Relaxed surfaces of Zr3Si (P42/n)

Miller indices refer to the conventional cell with roughly a = 11.0 Å, c = 5.4 Å. A slab's termination, or an adsorbate's site, needn't be the most stable one. Unless it was free, the lattice is the bulk crystal's, which may come from another functional.

A (110) slab with Zr20 beyond the crystal's formula (Si16Zr68), relaxed in r2SCAN:
84
Lattice="10.8872 0 0 0 15.5918 0 0 0 25.7659" pbc="T T F"
Zr 1.568 3.716 7.722
Zr 3.876 11.512 7.722
Zr 1.569 6.789 8.626
Zr 3.875 14.585 8.626
Zr 6.943 7.154 8.707
Zr 9.388 14.949 8.707
Zr 4.264 5.278 8.942
Zr 1.179 13.074 8.942
Zr 9.914 5.345 9.007
Zr 6.417 13.141 9.007
Zr 6.788 0.741 9.235
Zr 9.543 8.537 9.235
Zr 1.347 0.783 9.286
Zr 9.652 2.367 9.348
Zr 4.097 8.579 9.286
Zr 6.679 10.163 9.348
Zr 3.97 2.34 9.373
Zr 1.474 10.136 9.373
Zr 6.976 4.084 10.428
Zr 9.355 11.88 10.428
Zr 1.551 4.06 10.51
Zr 3.892 11.856 10.51
Si 8.388 6.529 10.948
Si 7.942 14.325 10.948
Si 2.948 6.517 10.962
Si 2.496 14.312 10.962
Zr 0.182 6.924 11.533
Zr 5.632 6.924 11.52
Zr 5.261 14.72 11.533
Zr 10.699 14.719 11.52
Si 5.639 1.897 11.6
Si 10.692 9.693 11.6
Si 0.187 1.89 11.664
Si 5.256 9.686 11.664
Zr 2.867 1.28 12.037
Zr 8.289 1.287 11.997
Zr 4.176 4.177 12.039
Zr 2.577 9.076 12.037
Zr 8.041 9.083 11.997
Zr 1.268 11.973 12.039
Zr 9.559 4.18 12.115
Zr 6.772 11.976 12.115
Zr 1.268 3.619 13.727
Zr 6.772 3.616 13.651
Zr 2.577 6.516 13.729
Zr 4.176 11.415 13.727
Zr 9.559 11.412 13.651
Zr 2.867 14.312 13.729
Zr 8.041 6.508 13.769
Zr 8.289 14.304 13.769
Si 5.256 5.905 14.102
Si 0.187 13.701 14.102
Zr 5.261 0.872 14.233
Zr 10.699 0.872 14.246
Si 10.692 5.899 14.166
Zr 0.182 8.668 14.233
Zr 5.632 8.668 14.246
Si 5.639 13.695 14.166
Si 2.496 1.279 14.804
Si 7.942 1.267 14.818
Si 2.948 9.075 14.804
Si 8.388 9.062 14.818
Zr 3.892 3.736 15.256
Zr 9.355 3.712 15.338
Zr 1.551 11.532 15.256
Zr 6.976 11.508 15.338
Zr 6.679 5.429 16.417
Zr 1.474 5.456 16.393
Zr 9.652 13.225 16.417
Zr 3.97 13.252 16.393
Zr 4.097 7.013 16.48
Zr 9.543 7.055 16.531
Zr 1.347 14.809 16.48
Zr 6.788 14.85 16.531
Zr 1.179 2.518 16.824
Zr 6.417 2.451 16.759
Zr 9.914 10.247 16.759
Zr 4.264 10.314 16.824
Zr 9.388 0.642 17.059
Zr 3.875 1.007 17.14
Zr 6.943 8.438 17.059
Zr 1.569 8.803 17.14
Zr 3.876 4.08 18.044
Zr 1.568 11.875 18.044

A (110) slab with Zr18 beyond the crystal's formula (Si32Zr114), relaxed in r2SCAN:
146
Lattice="10.8872 0 0 0 15.5918 0 0 0 33.5618" pbc="T T F"
Zr 4.008 11.501 7.721
Zr 1.476 7.142 8.721
Zr 6.901 7.107 8.701
Zr 3.918 14.612 8.678
Zr 9.425 14.914 8.741
Zr 9.903 5.429 9.026
Zr 1.164 13.103 8.983
Zr 6.435 13.107 9.03
Zr 4.459 5.395 9.054
Zr 9.575 8.51 9.222
Zr 1.323 0.662 9.254
Zr 6.781 0.722 9.251
Zr 4.09 8.581 9.301
Zr 6.633 10.184 9.342
Zr 4.127 2.284 9.381
Zr 9.558 2.288 9.362
Zr 1.465 10.144 9.388
Zr 1.522 4.076 10.374
Zr 6.964 4.066 10.355
Zr 9.365 11.876 10.445
Zr 3.89 11.85 10.52
Si 8.364 6.528 10.946
Si 2.918 6.504 10.983
Si 2.512 14.301 10.997
Si 7.961 14.304 10.97
Si 0.201 1.906 11.603
Si 5.649 1.897 11.595
Zr 0.157 6.919 11.556
Zr 5.616 6.906 11.553
Si 10.694 9.701 11.602
Zr 5.277 14.724 11.561
Zr 10.725 14.716 11.572
Si 5.248 9.687 11.666
Zr 2.851 1.272 11.999
Zr 8.293 1.268 11.997
Zr 4.136 4.161 12.019
Zr 9.573 4.176 12.02
Zr 8.048 9.079 11.987
Zr 2.584 9.053 12.055
Zr 1.291 11.965 12.095
Zr 6.775 11.966 12.091
Zr 1.298 3.613 13.643
Zr 6.754 3.611 13.64
Zr 8.018 6.503 13.743
Zr 4.143 11.398 13.738
Zr 9.573 11.411 13.663
Zr 2.569 6.489 13.764
Zr 2.881 14.291 13.772
Zr 8.321 14.294 13.76
Si 5.248 5.861 14.136
Si 10.684 5.869 14.134
Zr 5.283 0.873 14.178
Zr 10.725 0.868 14.181
Zr 0.155 8.67 14.195
Zr 5.609 8.658 14.213
Si 0.202 13.665 14.162
Si 5.648 13.669 14.152
Si 2.51 1.276 14.801
Si 7.953 1.276 14.799
Si 2.932 9.06 14.838
Si 8.374 9.073 14.804
Zr 3.891 3.7 15.277
Zr 9.331 3.703 15.273
Zr 1.55 11.493 15.312
Zr 6.993 11.503 15.31
Zr 4.041 6.974 16.489
Zr 9.465 6.975 16.485
Zr 1.414 14.778 16.501
Zr 6.861 14.779 16.5
Zr 1.171 5.381 16.571
Zr 6.626 5.383 16.577
Zr 4.28 13.182 16.596
Zr 9.71 13.182 16.593
Zr 1.163 2.41 16.966
Zr 6.621 2.409 16.969
Zr 4.273 10.211 16.991
Zr 9.705 10.209 16.985
Zr 4.03 0.814 17.061
Zr 9.47 0.812 17.062
Zr 1.402 8.617 17.073
Zr 6.865 8.617 17.077
Zr 3.894 4.099 18.249
Zr 9.337 4.089 18.252
Zr 1.552 11.891 18.284
Zr 6.999 11.888 18.288
Si 2.512 6.532 18.724
Si 7.957 6.519 18.758
Si 2.934 14.316 18.761
Si 8.378 14.315 18.763
Zr 10.722 6.934 19.349
Si 5.241 1.927 19.4
Si 10.683 1.923 19.41
Zr 5.289 6.922 19.367
Si 0.195 9.73 19.426
Si 5.646 9.723 19.428
Zr 0.161 14.718 19.383
Zr 5.605 14.724 19.381
Zr 2.562 1.301 19.79
Zr 8.01 1.298 19.802
Zr 1.301 4.194 19.824
Zr 2.874 9.103 19.798
Zr 8.313 9.088 19.819
Zr 6.757 4.18 19.899
Zr 4.146 11.979 19.918
Zr 9.577 11.981 19.922
Zr 4.153 3.627 21.467
Zr 9.556 3.626 21.471
Zr 2.859 6.538 21.507
Zr 1.307 11.431 21.543
Zr 6.758 11.416 21.542
Zr 8.283 6.513 21.575
Zr 2.593 14.32 21.563
Zr 8.037 14.324 21.564
Si 0.195 5.905 21.896
Zr 0.166 0.868 22.001
Zr 5.606 0.875 21.99
Si 5.637 5.89 21.96
Zr 5.287 8.672 22.006
Zr 10.714 8.686 22.009
Si 5.243 13.686 21.959
Si 10.682 13.695 21.967
Si 2.932 1.291 22.565
Si 8.369 1.288 22.592
Si 2.526 9.088 22.579
Si 7.966 9.064 22.616
Zr 1.554 3.741 23.042
Zr 6.965 3.716 23.117
Zr 3.921 11.516 23.187
Zr 9.367 11.526 23.207
Zr 3.978 5.448 24.174
Zr 9.698 5.408 24.22
Zr 1.317 13.307 24.18
Zr 6.772 13.304 24.2
Zr 1.353 7.011 24.261
Zr 6.756 7.082 24.34
Zr 4.12 14.93 24.308
Zr 9.55 14.87 24.311
Zr 9.896 2.484 24.532
Zr 0.985 10.197 24.508
Zr 6.428 10.163 24.535
Zr 4.28 2.489 24.579
Zr 6.906 0.678 24.821
Zr 3.968 8.45 24.841
Zr 1.526 0.979 24.884
Zr 9.429 8.485 24.861
Zr 1.436 4.09 25.841

A (110) slab with Zr8 beyond the crystal's formula (Si16Zr56), relaxed in r2SCAN:
72
Lattice="5.4436 0 0 0 15.5918 0 0 0 31.1662" pbc="T T F"
Zr 1.477 7.087 7.535
Zr 3.966 14.883 7.535
Zr 4.462 5.391 7.872
Zr 0.982 13.187 7.872
Zr 1.307 0.696 8.061
Zr 4.137 8.492 8.061
Zr 4.106 2.284 8.179
Zr 1.337 10.08 8.179
Zr 1.524 4.059 9.188
Zr 3.919 11.855 9.188
Si 2.927 6.498 9.789
Si 2.517 14.294 9.789
Si 0.191 1.9 10.415
Zr 0.171 6.91 10.372
Si 5.252 9.695 10.415
Zr 5.272 14.706 10.372
Zr 2.838 1.262 10.807
Zr 2.606 9.058 10.807
Zr 4.128 4.162 10.853
Zr 1.315 11.958 10.853
Zr 1.303 3.609 12.458
Zr 4.14 11.405 12.458
Zr 2.571 6.493 12.573
Zr 2.873 14.289 12.573
Zr 5.279 0.871 12.995
Si 5.245 5.865 12.952
Zr 0.165 8.666 12.995
Si 0.199 13.661 12.952
Si 2.507 1.275 13.609
Si 2.936 9.07 13.609
Zr 3.887 3.701 14.094
Zr 1.557 11.497 14.094
Zr 4.029 6.979 15.298
Zr 1.414 14.775 15.298
Zr 1.172 5.383 15.391
Zr 4.272 13.179 15.391
Zr 1.172 2.413 15.775
Zr 4.272 10.209 15.775
Zr 4.029 0.817 15.869
Zr 1.414 8.613 15.869
Zr 3.887 4.094 17.072
Zr 1.557 11.89 17.072
Si 2.507 6.521 17.557
Si 2.936 14.317 17.557
Si 5.245 1.931 18.214
Zr 5.279 6.925 18.171
Si 0.199 9.727 18.214
Zr 0.165 14.721 18.171
Zr 2.571 1.303 18.594
Zr 2.873 9.099 18.594
Zr 1.303 4.187 18.708
Zr 4.14 11.983 18.708
Zr 4.128 3.634 20.313
Zr 1.315 11.429 20.313
Zr 2.838 6.534 20.359
Zr 2.606 14.33 20.359
Zr 0.171 0.886 20.794
Si 0.191 5.896 20.751
Zr 5.272 8.682 20.794
Si 5.252 13.692 20.751
Si 2.927 1.298 21.377
Si 2.517 9.093 21.377
Zr 1.524 3.737 21.979
Zr 3.919 11.533 21.979
Zr 4.106 5.512 22.987
Zr 1.337 13.307 22.987
Zr 1.307 7.1 23.105
Zr 4.137 14.896 23.105
Zr 4.462 2.405 23.295
Zr 0.982 10.201 23.295
Zr 1.477 0.709 23.631
Zr 3.966 8.505 23.631

A (110) slab with Zr22 beyond the crystal's formula (Si16Zr70), relaxed in r2SCAN:
86
Lattice="10.8872 0 0 0 15.5918 0 0 0 25.7659" pbc="T T F"
Zr 1.302 3.649 7.689
Zr 6.976 3.697 7.698
Zr 9.461 11.463 7.725
Zr 1.496 6.787 8.622
Zr 9.37 14.55 8.607
Zr 6.942 6.886 8.66
Zr 3.986 14.974 8.682
Zr 4.33 5.299 8.93
Zr 6.606 13.106 8.934
Zr 9.759 5.286 8.958
Zr 1.009 13.106 8.999
Zr 4.096 8.485 9.228
Zr 1.392 0.823 9.275
Zr 6.821 0.768 9.256
Zr 4.125 2.367 9.308
Zr 9.577 2.377 9.281
Zr 9.51 8.626 9.291
Zr 1.186 10.175 9.324
Zr 6.911 10.104 9.37
Zr 3.903 11.869 10.414
Zr 1.574 4.05 10.458
Zr 7.037 4.044 10.453
Zr 9.333 11.854 10.512
Si 2.93 6.528 10.93
Si 2.522 14.312 10.948
Si 7.958 14.314 10.935
Si 8.373 6.529 10.968
Zr 0.175 6.915 11.526
Zr 5.601 6.919 11.529
Zr 5.278 14.725 11.511
Zr 10.722 14.726 11.53
Si 0.184 1.908 11.636
Si 5.63 1.903 11.643
Si 5.237 9.688 11.601
Si 10.688 9.682 11.661
Zr 2.85 1.266 12.035
Zr 8.306 1.275 12.019
Zr 2.583 9.083 11.988
Zr 6.709 11.973 12.027
Zr 4.114 4.186 12.096
Zr 9.554 4.183 12.104
Zr 8.01 9.073 12.052
Zr 1.327 11.972 12.114
Zr 1.33 3.61 13.669
Zr 6.776 3.613 13.662
Zr 2.593 6.53 13.731
Zr 8.025 6.521 13.747
Zr 4.116 11.416 13.652
Zr 9.622 11.414 13.739
Zr 8.321 14.314 13.714
Zr 2.86 14.304 13.778
Si 5.26 5.888 14.13
Si 10.701 5.893 14.123
Si 5.642 13.705 14.105
Zr 5.269 0.881 14.24
Zr 10.729 0.877 14.237
Zr 5.609 8.662 14.236
Si 0.207 13.699 14.165
Zr 0.166 8.663 14.255
Si 2.514 1.267 14.835
Si 7.958 1.267 14.798
Si 2.922 9.076 14.818
Si 8.373 9.074 14.831
Zr 3.87 3.746 15.308
Zr 9.294 3.752 15.313
Zr 6.998 11.534 15.254
Zr 1.541 11.519 15.352
Zr 4.258 13.213 16.442
Zr 9.42 13.284 16.396
Zr 1.319 5.429 16.457
Zr 6.753 5.418 16.485
Zr 4.051 6.973 16.491
Zr 9.509 7.028 16.51
Zr 6.821 14.761 16.475
Zr 1.348 14.903 16.538
Zr 1.114 2.497 16.836
Zr 6.572 2.509 16.808
Zr 4.434 10.282 16.767
Zr 9.725 10.282 16.832
Zr 9.389 0.91 17.106
Zr 3.948 1.009 17.144
Zr 1.458 8.414 17.084
Zr 6.961 8.838 17.159
Zr 6.87 11.924 18.041
Zr 4.141 4.147 18.077
Zr 9.355 4.099 18.068

A (110) slab with Zr12 beyond the crystal's formula (Si8Zr36), relaxed in r2SCAN:
44
Lattice="5.4436 0 0 0 15.5918 0 0 0 25.7659" pbc="T T F"
Zr 1.452 3.656 7.7
Zr 3.991 11.451 7.7
Zr 1.498 6.796 8.61
Zr 3.946 14.592 8.61
Zr 4.299 5.278 8.922
Zr 1.145 13.074 8.922
Zr 1.432 0.815 9.275
Zr 4.149 2.35 9.283
Zr 4.011 8.611 9.275
Zr 1.295 10.146 9.283
Zr 1.587 4.044 10.461
Zr 3.856 11.84 10.461
Si 2.921 6.523 10.932
Si 2.522 14.319 10.932
Zr 0.155 6.926 11.514
Zr 5.289 14.722 11.514
Si 0.197 1.899 11.644
Si 5.246 9.695 11.644
Zr 2.874 1.273 12.042
Zr 2.57 9.068 12.042
Zr 4.116 4.184 12.094
Zr 1.327 11.98 12.094
Zr 1.327 3.612 13.672
Zr 2.57 6.523 13.724
Zr 4.116 11.408 13.672
Zr 2.874 14.319 13.724
Si 5.246 5.897 14.122
Si 0.197 13.693 14.122
Zr 5.289 0.869 14.252
Zr 0.155 8.665 14.252
Si 2.522 1.273 14.833
Si 2.921 9.069 14.833
Zr 3.856 3.752 15.305
Zr 1.587 11.547 15.305
Zr 1.295 5.446 16.483
Zr 4.011 6.981 16.491
Zr 4.149 13.242 16.483
Zr 1.432 14.777 16.491
Zr 1.145 2.518 16.844
Zr 4.299 10.314 16.844
Zr 3.946 1 17.156
Zr 1.498 8.795 17.156
Zr 3.991 4.14 18.066
Zr 1.452 11.936 18.066

A (110) slab with Zr28 beyond the crystal's formula (Si30Zr118), relaxed in r2SCAN:
148
Lattice="5.4436 0 0 0 31.1836 0 0 0 33.5618" pbc="T T F"
Zr 3.808 11.688 7.658
Zr 1.482 19.253 7.744
Zr 1.57 3.642 7.794
Zr 3.958 14.684 8.621
Zr 1.528 22.448 8.731
Zr 4.031 30.492 8.689
Zr 1.181 13.165 8.905
Zr 4.343 20.881 9.008
Zr 1.018 28.743 9.049
Zr 4.586 5.234 9.07
Zr 4.208 8.888 9.155
Zr 1.409 0.715 9.273
Zr 4.193 2.35 9.33
Zr 1.443 10.261 9.279
Zr 1.456 16.449 9.298
Zr 4.166 17.989 9.314
Zr 4.129 24.108 9.297
Zr 1.377 25.601 9.399
Zr 2.284 6.83 9.871
Zr 3.959 27.418 10.383
Zr 1.588 3.899 10.504
Zr 3.934 11.942 10.459
Zr 1.622 19.668 10.514
Si 2.542 14.361 10.955
Si 2.971 22.115 11.023
Si 2.562 29.866 10.959
Zr 5.299 6.979 11.5
Zr 5.31 14.778 11.541
Si 5.275 9.773 11.579
Zr 0.199 22.521 11.608
Si 5.285 25.274 11.639
Zr 5.311 30.253 11.553
Si 0.195 1.837 11.662
Si 0.225 17.528 11.654
Zr 2.604 9.125 11.943
Zr 4.114 4.143 12.049
Zr 1.358 27.535 12.047
Zr 2.868 1.23 12.052
Zr 1.322 12.006 12.079
Zr 2.89 16.894 12.065
Zr 2.635 24.653 12.058
Zr 4.158 19.784 12.159
Zr 2.492 6.517 13.503
Zr 1.315 3.599 13.687
Zr 4.124 11.418 13.699
Zr 2.889 14.321 13.738
Zr 1.348 19.216 13.737
Zr 4.177 26.987 13.667
Zr 2.613 22.106 13.81
Zr 2.896 29.863 13.762
Si 5.169 5.861 14.073
Zr 0.094 8.646 14.12
Si 0.212 13.684 14.122
Si 0.227 29.231 14.15
Zr 5.298 0.846 14.218
Zr 5.302 16.473 14.208
Si 5.287 21.477 14.205
Zr 0.219 24.265 14.237
Si 2.873 9.034 14.742
Si 2.519 1.254 14.825
Si 2.527 16.876 14.846
Si 2.997 24.671 14.865
Zr 3.891 3.685 15.268
Zr 1.511 11.483 15.264
Zr 3.933 19.298 15.345
Zr 1.599 27.09 15.32
Zr 3.94 6.939 16.416
Zr 1.103 5.406 16.509
Zr 1.407 14.773 16.477
Zr 1.417 30.354 16.489
Zr 4.266 13.173 16.557
Zr 1.235 21.008 16.641
Zr 4.092 22.587 16.555
Zr 4.268 28.763 16.59
Zr 4.208 10.176 16.921
Zr 1.176 2.42 16.972
Zr 1.352 8.597 17.007
Zr 1.178 18.01 17.005
Zr 4.027 0.83 17.073
Zr 4.037 16.411 17.085
Zr 1.504 24.245 17.146
Zr 4.341 25.777 17.053
Zr 3.845 4.093 18.241
Zr 1.511 11.886 18.217
Zr 3.933 19.701 18.297
Zr 1.553 27.499 18.294
Si 2.447 6.513 18.697
Si 2.917 14.307 18.715
Si 2.925 29.93 18.737
Si 2.57 22.149 18.82
Zr 5.225 6.919 19.325
Zr 0.146 30.337 19.344
Si 5.217 1.953 19.412
Si 0.156 9.707 19.357
Zr 0.142 14.711 19.354
Si 5.231 17.5 19.44
Zr 5.349 22.538 19.441
Si 0.274 25.323 19.489
Zr 2.548 1.321 19.8
Zr 2.831 9.077 19.752
Zr 4.096 11.967 19.824
Zr 2.555 16.862 19.824
Zr 1.266 4.196 19.895
Zr 1.319 19.766 19.863
Zr 4.129 27.585 19.875
Zr 2.951 24.666 20.059
Zr 1.285 11.4 21.403
Zr 4.085 3.649 21.515
Zr 2.808 6.53 21.504
Zr 2.553 14.289 21.497
Zr 4.122 19.178 21.483
Zr 1.33 27.041 21.513
Zr 2.576 29.954 21.509
Zr 2.839 22.059 21.619
Si 0.159 5.91 21.923
Si 5.219 13.656 21.907
Si 5.248 29.346 21.899
Zr 0.133 0.93 22.008
Zr 5.244 8.662 21.953
Zr 0.133 16.406 22.021
Si 0.169 21.411 21.983
Zr 0.144 24.204 22.061
Si 2.472 9.068 22.539
Si 2.882 1.317 22.603
Si 2.901 16.822 22.607
Zr 3.821 11.516 23.047
Zr 1.51 19.241 23.103
Zr 3.855 27.285 23.058
Zr 1.485 3.766 23.179
Zr 3.16 24.353 23.691
Zr 4.066 5.582 24.162
Zr 1.277 13.195 24.248
Zr 1.251 28.833 24.232
Zr 1.315 7.075 24.264
Zr 3.988 14.734 24.264
Zr 4 20.922 24.283
Zr 4.035 30.468 24.289
Zr 1.236 22.295 24.407
Zr 4.426 2.441 24.513
Zr 0.857 25.95 24.492
Zr 1.1 10.303 24.554
Zr 4.262 18.018 24.657
Zr 3.916 8.735 24.831
Zr 1.413 0.692 24.873
Zr 1.486 16.499 24.941
Zr 3.962 11.93 25.818
Zr 3.873 27.542 25.767
Zr 1.635 19.496 25.904

A (110) slab with Zr28 beyond the crystal's formula (Si16Zr76), relaxed in r2SCAN:
92
Lattice="5.4436 0 0 0 31.1836 0 0 0 28.9627" pbc="T T F"
Zr 4.77 23.38 8.356
Zr 2.125 24.681 8.414
Zr 4.307 26.57 9.106
Zr 1.448 19.31 9.245
Zr 1.469 3.702 9.261
Zr 3.992 11.457 9.293
Zr 1.511 6.819 10.195
Zr 3.93 14.605 10.216
Zr 1.48 22.354 10.193
Zr 4.043 30.373 10.183
Zr 4.316 5.296 10.497
Zr 1.135 13.077 10.525
Zr 4.262 20.884 10.487
Zr 1.147 28.702 10.52
Zr 1.435 0.827 10.818
Zr 4.178 2.361 10.852
Zr 4.018 8.624 10.868
Zr 1.295 10.156 10.878
Zr 1.41 16.407 10.874
Zr 4.107 17.939 10.884
Zr 3.899 24.198 10.964
Zr 1.24 25.746 10.95
Zr 3.946 27.46 11.947
Zr 1.595 4.057 12.03
Zr 3.858 11.849 12.056
Zr 1.548 19.6 12.054
Si 2.935 6.53 12.519
Si 2.508 14.32 12.535
Si 2.565 29.914 12.47
Si 2.9 22.069 12.599
Zr 0.167 6.933 13.104
Zr 5.276 14.718 13.119
Zr 5.325 30.323 13.064
Si 0.215 1.911 13.203
Si 5.249 9.7 13.236
Si 0.172 17.477 13.249
Zr 0.126 22.498 13.184
Si 5.208 25.3 13.301
Zr 2.892 1.278 13.593
Zr 2.575 9.074 13.636
Zr 1.337 27.573 13.645
Zr 4.134 4.196 13.674
Zr 1.325 11.981 13.692
Zr 2.851 16.86 13.65
Zr 4.101 19.754 13.726
Zr 2.543 24.656 13.71
Zr 1.342 3.633 15.236
Zr 2.592 6.528 15.312
Zr 4.119 11.406 15.271
Zr 2.868 14.314 15.327
Zr 1.309 19.192 15.289
Zr 4.107 26.998 15.318
Zr 2.901 29.915 15.253
Zr 2.552 22.11 15.37
Si 5.272 5.911 15.713
Si 0.195 13.688 15.727
Si 0.235 29.271 15.661
Zr 5.318 0.889 15.779
Zr 0.168 8.67 15.844
Si 5.228 21.477 15.76
Zr 5.277 16.455 15.859
Zr 0.119 24.248 15.898
Si 2.544 1.319 16.364
Si 2.936 9.067 16.428
Si 2.509 16.858 16.444
Si 2.879 24.658 16.493
Zr 3.895 3.788 16.908
Zr 1.586 11.539 16.907
Zr 3.848 19.331 16.933
Zr 1.498 27.112 17.015
Zr 4.203 28.826 18.013
Zr 1.545 30.373 17.998
Zr 1.336 5.449 18.079
Zr 4.033 6.98 18.088
Zr 4.149 13.232 18.085
Zr 1.426 14.764 18.095
Zr 1.266 21.027 18.111
Zr 4.009 22.561 18.145
Zr 4.309 10.31 18.438
Zr 4.296 25.869 18.442
Zr 1.181 2.504 18.476
Zr 1.127 18.092 18.466
Zr 1.513 8.783 18.747
Zr 3.964 1.034 18.769
Zr 3.933 16.569 18.767
Zr 1.4 24.199 18.78
Zr 3.995 4.078 19.718
Zr 1.452 11.931 19.669
Zr 3.975 19.685 19.702
Zr 1.136 28.001 19.857
Zr 3.318 29.891 20.549
Zr 0.673 0.008 20.606

A (110) slab with Zr30 beyond the crystal's formula (Si30Zr120), relaxed in r2SCAN:
150
Lattice="5.4436 0 0 0 31.1836 0 0 0 33.5618" pbc="T T F"
Zr 3.797 11.719 7.643
Zr 1.484 19.31 7.737
Zr 4.077 26.965 7.749
Zr 1.553 3.516 7.774
Zr 3.952 14.712 8.615
Zr 3.996 30.087 8.65
Zr 1.516 22.414 8.683
Zr 1.178 13.185 8.897
Zr 1.2 28.602 8.947
Zr 4.541 5.194 9.029
Zr 4.316 20.906 8.97
Zr 4.218 8.906 9.133
Zr 1.483 0.697 9.278
Zr 4.228 2.298 9.283
Zr 1.456 10.278 9.262
Zr 1.453 16.478 9.294
Zr 4.162 18 9.315
Zr 4.047 24.182 9.344
Zr 1.336 25.696 9.348
Zr 2.29 6.84 9.86
Zr 3.941 11.961 10.445
Zr 1.617 3.876 10.459
Zr 1.609 19.671 10.513
Zr 3.895 27.385 10.52
Si 2.54 14.378 10.947
Si 2.948 22.122 11.012
Si 2.561 29.847 10.979
Zr 5.292 6.988 11.461
Zr 5.309 14.791 11.536
Si 0.228 1.815 11.631
Si 5.284 9.783 11.556
Zr 0.183 22.515 11.606
Zr 5.324 30.247 11.56
Si 0.214 17.54 11.657
Si 5.282 25.267 11.704
Zr 2.615 9.131 11.917
Zr 2.903 1.223 12.044
Zr 4.141 4.13 12.003
Zr 1.326 12.017 12.065
Zr 2.882 16.907 12.066
Zr 2.613 24.647 12.125
Zr 4.143 19.793 12.162
Zr 1.362 27.527 12.159
Zr 2.506 6.52 13.461
Zr 1.332 3.593 13.643
Zr 4.132 11.426 13.682
Zr 2.889 14.327 13.732
Zr 1.339 19.222 13.742
Zr 2.6 22.106 13.814
Zr 4.16 26.971 13.759
Zr 2.904 29.858 13.772
Si 5.186 5.862 14.028
Zr 0.109 8.651 14.093
Si 0.214 13.691 14.115
Zr 5.307 0.834 14.194
Zr 5.299 16.479 14.209
Si 5.274 21.476 14.214
Si 0.23 29.227 14.175
Zr 0.201 24.254 14.286
Si 2.888 9.042 14.716
Si 2.525 1.252 14.811
Si 2.523 16.88 14.848
Si 2.977 24.653 14.92
Zr 3.905 3.682 15.227
Zr 1.519 11.489 15.251
Zr 3.925 19.296 15.353
Zr 1.58 27.078 15.376
Zr 3.957 6.943 16.368
Zr 1.126 5.409 16.466
Zr 4.267 13.177 16.549
Zr 1.409 14.773 16.475
Zr 1.417 30.36 16.501
Zr 4.076 22.568 16.58
Zr 4.27 28.765 16.615
Zr 1.224 21.004 16.657
Zr 1.174 2.419 16.947
Zr 4.219 10.179 16.904
Zr 1.367 8.615 16.982
Zr 1.176 18.007 17.013
Zr 4.027 0.824 17.061
Zr 4.035 16.411 17.087
Zr 4.318 25.774 17.096
Zr 1.487 24.241 17.193
Zr 3.864 4.105 18.186
Zr 1.519 11.887 18.208
Zr 3.925 19.695 18.311
Zr 1.539 27.501 18.335
Si 2.466 6.53 18.642
Si 2.921 14.304 18.714
Si 2.556 22.141 18.846
Si 2.918 29.931 18.751
Zr 5.243 6.93 19.276
Si 0.17 9.708 19.348
Si 5.214 1.957 19.387
Zr 0.145 14.705 19.353
Si 5.23 17.493 19.447
Zr 0.136 30.35 19.368
Zr 5.334 22.532 19.469
Si 0.258 25.322 19.534
Zr 2.843 9.078 19.748
Zr 2.54 1.326 19.79
Zr 1.284 4.213 19.803
Zr 4.105 11.962 19.819
Zr 2.554 16.857 19.83
Zr 1.311 19.758 19.88
Zr 4.112 27.59 19.919
Zr 2.937 24.663 20.1
Zr 4.082 3.656 21.402
Zr 2.831 6.537 21.437
Zr 1.3 11.39 21.4
Zr 2.562 14.276 21.496
Zr 4.117 19.167 21.497
Zr 2.541 29.961 21.518
Zr 2.828 22.053 21.644
Zr 1.302 27.054 21.559
Si 0.161 5.917 21.858
Si 5.229 13.644 21.905
Si 5.216 29.369 21.931
Zr 0.119 0.936 22.002
Zr 5.261 8.668 21.956
Zr 0.134 16.393 22.026
Si 0.16 21.401 22.006
Zr 0.152 24.196 22.101
Si 2.496 9.061 22.55
Si 2.882 1.336 22.583
Si 2.904 16.805 22.615
Zr 1.548 3.798 23.042
Zr 3.835 11.513 23.049
Zr 1.502 19.223 23.117
Zr 3.827 27.308 23.103
Zr 3.154 24.343 23.702
Zr 4.108 5.488 24.213
Zr 1.397 7.001 24.218
Zr 1.281 13.184 24.247
Zr 3.99 14.706 24.268
Zr 3.987 20.906 24.299
Zr 1.216 28.886 24.278
Zr 3.96 30.487 24.283
Zr 1.226 22.278 24.429
Zr 0.902 25.99 24.533
Zr 4.243 2.582 24.615
Zr 1.128 10.278 24.592
Zr 4.266 17.998 24.665
Zr 1.447 1.096 24.912
Zr 3.928 8.769 24.879
Zr 1.491 16.472 24.947
Zr 1.367 4.218 25.813
Zr 3.96 11.873 25.825
Zr 3.891 27.668 25.788
Zr 1.646 19.465 25.919
